Relaxed structures from a DFT study of In on P's site at the P core of the perfect 60° dislocation in InP (F-43m)

They can include metastable forms and reference structures, such as a clean host or a free molecule. Learned potentials proposed many of the starting structures, and made any amorphous part.

Carriers that the clean core traps (288 In and 288 P atoms, charge +2), relaxed in r2SCAN:
576
Lattice="19.6787 -20.5315 -0.9592 23.5939 20.5315 0.4259 0 0 16.707" pbc="T T T"
P 23.946 -3.844 -0.061
In 19.094 -2.978 -0.066
In 26.357 -2.983 -0.054
P 16.747 -3.896 0.034
P 21.726 -7.257 0.117
P 29.095 -7.193 0.139
In 24.132 -6.406 0.091
P 31.576 -3.569 0.093
In 12.539 -3.445 0.14
P 21.506 -17.534 0.212
In 23.957 -16.651 0.211
P 24.133 -14.087 0.226
In 26.576 -13.253 0.236
P 26.645 -10.669 0.194
In 21.787 -9.818 0.197
In 29.08 -9.806 0.221
In 16.947 -6.445 0.188
In 31.52 -6.226 0.194
In 16.805 -16.693 0.27
P 16.956 -14.14 0.333
In 19.347 -13.248 0.26
P 19.389 -10.69 0.252
In 14.653 -9.893 0.382
P 14.594 -7.36 0.376
In 34.199 -2.889 0.411
P 12.253 -10.694 0.531
P 10.849 -1.645 0.487
In 9.969 -6.413 0.61
P 42.124 -0.472 0.586
In 37.46 0.439 0.619
P 34.988 -0.409 0.699
P 7.53 -7.165 0.755
P 9.833 -3.691 0.825
P 37.995 2.96 0.771
In 5.299 -2.908 0.946
In 33.447 4.08 0.944
In 35.858 7.313 0.889
P 33.441 6.589 1.002
In 1.295 0.469 1.111
P 31.089 3.203 1.074
In 31.078 10.803 1.105
P 5.954 -0.417 1.157
In 8.439 0.408 1.164
P 9.18 2.894 1.207
In 28.686 7.412 1.177
P 28.677 9.951 1.205
In 11.758 3.617 1.349
P 11.765 6.245 1.27
P 26.338 6.456 1.305
In 14.184 7.202 1.338
P 14.206 9.814 1.263
P 21.483 9.81 1.344
In 16.643 10.666 1.33
In 23.881 10.692 1.308
P 16.721 13.25 1.329
P 23.943 13.248 1.347
In 26.331 14.157 1.298
In 26.461 3.905 1.359
P 19.113 6.384 1.391
In 21.521 7.25 1.373
In 19.166 14.089 1.368
P 19.387 16.652 1.436
P 26.504 16.708 1.4
In 21.841 17.542 1.44
P 16.86 2.943 1.469
P 24.121 2.975 1.473
In 19.276 3.826 1.483
P 14.939 -0.574 1.613
P 22.174 -0.456 1.73
P 29.323 -0.413 1.713
In 17.321 0.409 1.663
In 24.54 0.442 1.714
P 20.305 -3.851 2.042
In 22.688 -2.982 2.004
In 31.418 0.875 2.023
P 27.687 -3.801 2.07
In 15.558 -3.069 2.125
In 30.126 -2.889 2.119
P 25.384 -7.242 2.191
In 20.513 -6.405 2.201
In 27.806 -6.379 2.21
P 17.933 -17.579 2.35
In 20.348 -16.662 2.308
P 20.525 -14.104 2.343
In 22.938 -13.23 2.315
P 22.998 -10.666 2.287
P 30.279 -10.726 2.323
In 18.207 -9.834 2.346
In 25.418 -9.816 2.275
P 18.133 -7.282 2.285
P 32.731 -7.165 2.306
In 15.814 -13.255 2.431
P 15.829 -10.716 2.464
In 13.429 -6.563 2.5
In 35.202 -6.389 2.455
P 13.256 -4.038 2.454
P 35.385 -3.81 2.506
In 11.044 -9.859 2.614
In 37.899 -2.992 2.57
P 11.028 -7.323 2.695
P 38.553 -0.485 2.699
In 41.004 0.426 2.681
In 34.041 0.692 2.83
In 6.29 -6.415 2.87
In 36.945 3.928 2.872
P 6.31 -3.881 3.017
In 8.664 -3.071 3.046
P 34.553 3.175 3.01
P 37.012 6.458 2.96
In 32.261 7.406 3.1
P 2.414 -0.424 3.202
In 29.917 4.074 3.171
P 32.225 9.927 3.174
P 9.47 -0.648 3.303
In 4.864 0.488 3.262
P 5.462 3.005 3.261
In 7.968 3.808 3.299
P 8.098 6.387 3.289
P 29.873 6.585 3.251
In 10.56 7.19 3.348
In 13.006 10.744 3.336
In 27.453 10.741 3.303
P 13.14 2.866 3.436
P 15.455 6.374 3.439
In 25.121 7.29 3.395
P 17.862 9.811 3.424
P 25.078 9.84 3.386
In 20.283 10.667 3.434
P 27.493 13.28 3.364
In 22.772 14.111 3.444
P 27.651 3.025 3.452
In 15.568 3.797 3.528
In 22.905 3.849 3.549
P 22.741 6.402 3.463
In 17.881 7.239 3.471
P 20.358 13.231 3.455
P 22.986 16.667 3.523
In 25.395 17.594 3.504
In 13.554 0.309 3.558
P 20.523 2.97 3.59
P 18.559 -0.458 3.79
P 25.766 -0.464 3.836
In 20.938 0.433 3.787
In 28.083 0.511 3.763
P 23.947 -3.843 4.117
In 19.085 -2.975 4.109
In 26.358 -2.982 4.123
P 16.742 -3.891 4.231
P 21.729 -7.257 4.296
P 29.097 -7.189 4.316
In 24.134 -6.405 4.268
P 31.577 -3.566 4.269
P 21.508 -17.534 4.391
In 16.805 -16.692 4.447
In 23.959 -16.647 4.393
P 24.136 -14.085 4.404
In 19.348 -13.247 4.437
In 26.579 -13.25 4.415
P 19.392 -10.69 4.431
P 26.648 -10.667 4.371
In 21.79 -9.818 4.374
In 29.082 -9.801 4.399
In 16.944 -6.437 4.378
In 31.522 -6.223 4.371
P 11.385 -0.638 4.403
P 16.956 -14.138 4.51
In 12.028 -3.084 4.538
In 14.642 -9.881 4.563
P 14.595 -7.35 4.582
In 34.2 -2.888 4.586
P 12.24 -10.676 4.686
In 9.813 -6.596 4.82
P 42.122 -0.471 4.766
In 37.462 0.44 4.794
P 7.406 -7.316 4.938
P 34.992 -0.409 4.874
P 37.996 2.961 4.946
P 9.785 -4.109 4.998
In 5.309 -2.906 5.139
In 33.446 4.085 5.117
In 35.852 7.329 5.054
P 31.088 3.205 5.246
P 33.438 6.595 5.173
P 6.019 -0.427 5.337
In 1.291 0.469 5.295
In 31.013 10.697 5.285
In 8.539 0.436 5.385
P 9.203 2.932 5.397
P 11.773 6.269 5.45
In 28.66 7.365 5.355
P 14.21 9.829 5.441
P 28.619 9.89 5.382
In 11.784 3.636 5.499
In 26.451 3.886 5.535
P 26.313 6.431 5.481
In 14.191 7.219 5.511
In 21.527 7.257 5.55
P 21.491 9.817 5.52
In 16.647 10.676 5.507
In 23.889 10.697 5.482
P 16.723 13.258 5.507
P 23.955 13.253 5.52
In 19.168 14.094 5.547
In 26.346 14.158 5.471
P 16.866 2.964 5.64
P 24.11 2.964 5.649
P 19.121 6.395 5.566
P 19.388 16.656 5.615
P 26.515 16.709 5.58
In 21.842 17.543 5.621
P 14.933 -0.54 5.689
In 19.277 3.834 5.661
In 17.28 0.421 5.83
P 22.17 -0.46 5.909
P 29.322 -0.413 5.889
In 24.536 0.433 5.892
P 20.299 -3.851 6.215
P 27.69 -3.801 6.247
In 22.682 -2.985 6.179
In 31.419 0.875 6.19
In 15.502 -3.006 6.279
In 30.128 -2.888 6.296
P 25.387 -7.243 6.367
In 20.511 -6.404 6.378
In 27.809 -6.38 6.389
P 17.933 -17.582 6.524
In 20.347 -16.662 6.483
P 20.527 -14.105 6.518
In 22.94 -13.23 6.492
P 23.002 -10.666 6.463
P 30.28 -10.719 6.503
In 18.203 -9.833 6.521
In 25.422 -9.816 6.452
P 18.135 -7.284 6.466
P 32.731 -7.161 6.485
In 15.81 -13.253 6.606
P 15.823 -10.714 6.638
In 35.202 -6.386 6.633
P 13.215 -3.97 6.594
In 13.368 -6.493 6.651
P 35.382 -3.807 6.684
In 37.895 -2.99 6.746
In 11.049 -9.904 6.807
P 11.017 -7.393 6.873
P 38.548 -0.483 6.878
In 40.999 0.424 6.859
In 6.276 -6.431 7.049
In 34.04 0.692 7.001
In 36.943 3.933 7.044
In 8.757 -3.151 7.124
P 37.006 6.464 7.127
P 6.363 -3.895 7.182
P 34.551 3.176 7.183
In 29.914 4.059 7.35
In 32.256 7.383 7.282
P 2.429 -0.424 7.377
In 4.891 0.478 7.42
P 5.468 3.002 7.437
P 29.866 6.568 7.428
P 32.219 9.898 7.352
P 9.523 -0.716 7.478
In 7.971 3.82 7.478
P 8.1 6.397 7.472
In 10.564 7.199 7.525
In 13.007 10.749 7.515
In 27.442 10.733 7.485
P 27.478 13.271 7.549
In 13.558 0.279 7.649
P 13.14 2.852 7.593
P 27.645 3.017 7.629
P 15.455 6.376 7.613
P 22.737 6.398 7.641
In 17.88 7.24 7.645
In 25.115 7.285 7.574
P 17.864 9.813 7.6
P 25.068 9.834 7.566
In 20.285 10.669 7.61
P 20.363 13.233 7.63
In 22.779 14.112 7.618
In 15.559 3.795 7.695
In 22.902 3.846 7.726
P 22.993 16.668 7.701
In 25.406 17.594 7.683
P 20.521 2.969 7.766
In 28.081 0.506 7.941
P 18.549 -0.455 7.951
P 25.764 -0.468 8.015
In 20.926 0.429 7.962
P 23.952 -3.846 8.287
In 19.063 -2.973 8.275
In 26.361 -2.984 8.298
In 24.136 -6.407 8.443
P 16.719 -3.884 8.371
P 31.576 -3.568 8.448
In 21.79 -9.82 8.547
P 21.734 -7.26 8.467
P 29.097 -7.193 8.497
In 16.921 -6.426 8.542
P 21.506 -17.533 8.567
In 16.802 -16.7 8.619
In 23.958 -16.649 8.563
P 24.135 -14.086 8.582
In 19.347 -13.251 8.61
In 26.578 -13.249 8.594
P 19.394 -10.695 8.601
P 26.647 -10.666 8.552
In 29.083 -9.806 8.582
In 31.521 -6.225 8.551
P 11.425 -0.649 8.6
P 16.957 -14.15 8.676
In 14.63 -9.864 8.726
P 14.565 -7.33 8.719
In 12.069 -3.104 8.718
In 34.197 -2.886 8.766
P 12.246 -10.705 8.878
P 42.123 -0.471 8.94
In 9.82 -6.614 8.981
In 37.453 0.443 8.971
P 7.408 -7.326 9.113
P 34.982 -0.405 9.053
P 37.989 2.965 9.121
P 9.812 -4.126 9.158
In 35.857 7.307 9.239
In 5.342 -2.927 9.291
In 33.446 4.072 9.296
P 31.088 3.191 9.424
P 33.44 6.579 9.353
P 6.027 -0.441 9.508
In 8.547 0.401 9.524
In 1.294 0.47 9.463
In 28.657 7.359 9.53
In 31.012 10.688 9.456
P 9.204 2.905 9.564
In 11.782 3.622 9.648
P 11.773 6.258 9.623
P 14.21 9.825 9.618
P 28.617 9.883 9.56
In 26.448 3.882 9.713
P 19.117 6.391 9.742
P 26.31 6.426 9.659
In 14.189 7.213 9.683
In 21.522 7.253 9.727
P 21.485 9.813 9.698
In 16.646 10.673 9.683
In 23.883 10.693 9.662
P 23.947 13.249 9.7
P 16.723 13.256 9.684
In 19.169 14.092 9.722
In 26.336 14.155 9.65
P 16.86 2.958 9.811
P 24.107 2.962 9.828
In 19.271 3.83 9.834
P 19.384 16.655 9.789
P 26.534 16.704 9.752
In 21.836 17.543 9.792
P 14.929 -0.552 9.85
In 17.273 0.414 9.994
P 22.165 -0.462 10.084
P 29.319 -0.419 10.067
In 24.531 0.431 10.069
In 22.69 -2.986 10.347
P 20.312 -3.856 10.366
P 27.686 -3.803 10.425
In 15.513 -3.009 10.437
In 31.415 0.867 10.382
P 25.384 -7.242 10.546
In 20.512 -6.408 10.544
In 30.124 -2.892 10.474
P 22.997 -10.665 10.641
In 25.417 -9.815 10.63
P 18.137 -7.291 10.616
In 27.806 -6.381 10.566
P 17.929 -17.58 10.702
In 20.344 -16.662 10.659
P 20.522 -14.105 10.696
In 22.935 -13.229 10.667
P 30.281 -10.739 10.684
In 18.207 -9.84 10.689
P 32.73 -7.169 10.663
In 15.813 -13.272 10.77
P 15.833 -10.737 10.779
In 13.369 -6.508 10.815
In 35.2 -6.39 10.81
P 13.233 -3.986 10.782
P 35.382 -3.81 10.861
In 37.896 -2.992 10.923
In 11.05 -9.912 10.986
P 11.018 -7.4 11.049
In 40.998 0.425 11.033
P 38.547 -0.483 11.051
In 6.276 -6.44 11.218
In 34.038 0.69 11.189
In 36.941 3.925 11.227
In 8.773 -3.179 11.274
P 37.007 6.454 11.316
P 6.373 -3.903 11.356
P 34.548 3.173 11.367
P 2.422 -0.429 11.547
In 29.915 4.055 11.525
In 32.256 7.377 11.458
P 32.22 9.892 11.525
P 9.551 -0.739 11.63
In 4.879 0.475 11.575
P 5.462 2.997 11.609
In 7.967 3.803 11.639
P 8.099 6.381 11.647
P 29.866 6.563 11.602
In 10.567 7.172 11.706
P 25.065 9.83 11.744
In 13.005 10.739 11.693
In 27.44 10.728 11.661
P 27.476 13.267 11.725
In 13.53 0.275 11.778
P 13.137 2.843 11.758
P 27.646 3.013 11.806
P 15.451 6.364 11.789
P 22.733 6.395 11.819
In 17.875 7.233 11.821
In 25.112 7.281 11.752
P 17.86 9.806 11.777
In 20.281 10.664 11.788
P 20.357 13.228 11.808
In 22.772 14.108 11.796
In 25.394 17.591 11.838
P 20.514 2.965 11.943
In 15.559 3.785 11.865
In 22.897 3.842 11.904
P 22.984 16.665 11.871
P 18.548 -0.469 12.118
In 20.925 0.428 12.14
In 28.078 0.502 12.118
P 25.761 -0.47 12.19
In 19.111 -2.981 12.434
P 16.779 -3.905 12.499
P 23.943 -3.846 12.467
In 26.354 -2.987 12.477
P 21.725 -7.258 12.645
In 24.13 -6.406 12.62
P 31.575 -3.57 12.625
P 21.504 -17.535 12.742
In 23.954 -16.648 12.735
P 26.644 -10.669 12.725
In 21.786 -9.819 12.726
P 29.095 -7.194 12.672
In 16.951 -6.447 12.705
In 31.52 -6.227 12.726
In 16.803 -16.694 12.799
P 24.131 -14.086 12.755
In 26.574 -13.252 12.765
In 19.345 -13.249 12.789
P 19.388 -10.692 12.779
In 29.081 -9.807 12.753
P 14.617 -7.411 12.827
P 11.428 -0.643 12.803
P 16.953 -14.14 12.858
In 14.654 -9.933 12.878
In 12.06 -3.093 12.862
In 34.198 -2.89 12.942
P 12.245 -10.698 13.065
In 9.823 -6.612 13.145
P 42.12 -0.472 13.115
In 37.46 0.438 13.15
P 34.99 -0.411 13.232
P 7.413 -7.326 13.287
P 9.813 -4.122 13.348
P 37.994 2.96 13.301
In 5.297 -2.932 13.435
In 35.852 7.311 13.422
In 33.444 4.079 13.478
P 33.435 6.588 13.537
In 8.499 0.384 13.62
In 1.289 0.468 13.634
P 31.085 3.203 13.607
In 31.016 10.686 13.626
P 5.994 -0.449 13.675
P 9.181 2.876 13.741
In 28.659 7.359 13.703
P 28.619 9.884 13.736
In 11.761 3.551 13.814
P 11.769 6.207 13.811
P 26.312 6.426 13.835
P 14.204 9.807 13.796
In 23.88 10.688 13.84
In 26.334 14.148 13.826
In 26.45 3.881 13.888
P 19.109 6.378 13.92
In 14.177 7.191 13.857
In 21.517 7.245 13.905
P 21.482 9.806 13.876
In 16.64 10.663 13.86
P 16.719 13.247 13.861
P 23.943 13.244 13.877
In 19.164 14.088 13.899
P 26.5 16.7 13.916
P 14.915 -0.608 14.033
P 16.846 2.933 13.991
P 24.109 2.96 14.003
In 19.263 3.817 14.015
P 19.385 16.652 13.966
In 21.839 17.541 13.969
P 29.321 -0.415 14.244
In 17.289 0.39 14.167
In 24.532 0.43 14.245
P 22.166 -0.464 14.26
In 22.683 -2.988 14.532
In 31.418 0.873 14.549
P 20.299 -3.852 14.564
P 27.685 -3.803 14.601
In 15.655 -3.039 14.586
P 25.382 -7.243 14.721
In 20.512 -6.405 14.728
In 27.804 -6.381 14.741
P 13.422 -4.175 14.702
In 30.124 -2.89 14.65
In 20.346 -16.662 14.836
In 22.935 -13.23 14.845
P 22.996 -10.666 14.817
In 25.416 -9.816 14.805
P 18.133 -7.287 14.805
P 32.729 -7.17 14.838
P 17.931 -17.579 14.879
P 20.522 -14.104 14.873
P 30.278 -10.737 14.855
In 18.204 -9.839 14.871
In 13.451 -6.689 14.936
In 15.813 -13.26 14.96
P 15.825 -10.721 14.982
In 35.199 -6.392 14.986
P 35.383 -3.812 15.037
In 37.897 -2.994 15.1
In 11.048 -9.897 15.176
P 11.042 -7.366 15.218
P 38.551 -0.486 15.231
In 41.002 0.425 15.211
In 6.258 -6.476 15.39
In 8.574 -3.195 15.353
In 34.039 0.689 15.36
In 36.944 3.925 15.404
P 6.231 -3.949 15.532
P 34.552 3.173 15.542
P 37.011 6.455 15.493
In 32.257 7.398 15.642
P 2.414 -0.427 15.72
In 4.863 0.485 15.748
In 29.915 4.07 15.708
P 32.221 9.919 15.708
P 9.331 -0.803 15.802
P 5.458 3.002 15.783
In 7.962 3.806 15.819
P 8.095 6.383 15.818
P 29.869 6.581 15.783
In 27.439 10.717 15.839
In 10.559 7.177 15.869
In 25.115 7.278 15.929
P 25.065 9.826 15.922
In 13.003 10.738 15.866
P 27.462 13.251 15.906
P 13.085 2.751 15.991
P 27.649 3.023 15.984
P 15.431 6.335 15.969
P 22.736 6.393 15.996
In 17.866 7.214 15.999
P 17.851 9.79 15.954
In 20.273 10.656 15.964
P 20.353 13.222 15.984
In 22.768 14.106 15.972
P 22.986 16.663 16.05
In 25.397 17.591 16.023
In 13.961 0.344 16.136
P 20.518 2.963 16.119
In 15.556 3.758 16.058
In 22.902 3.841 16.08
P 18.549 -0.466 16.306
In 20.931 0.426 16.316
In 28.082 0.51 16.295
P 25.766 -0.465 16.367
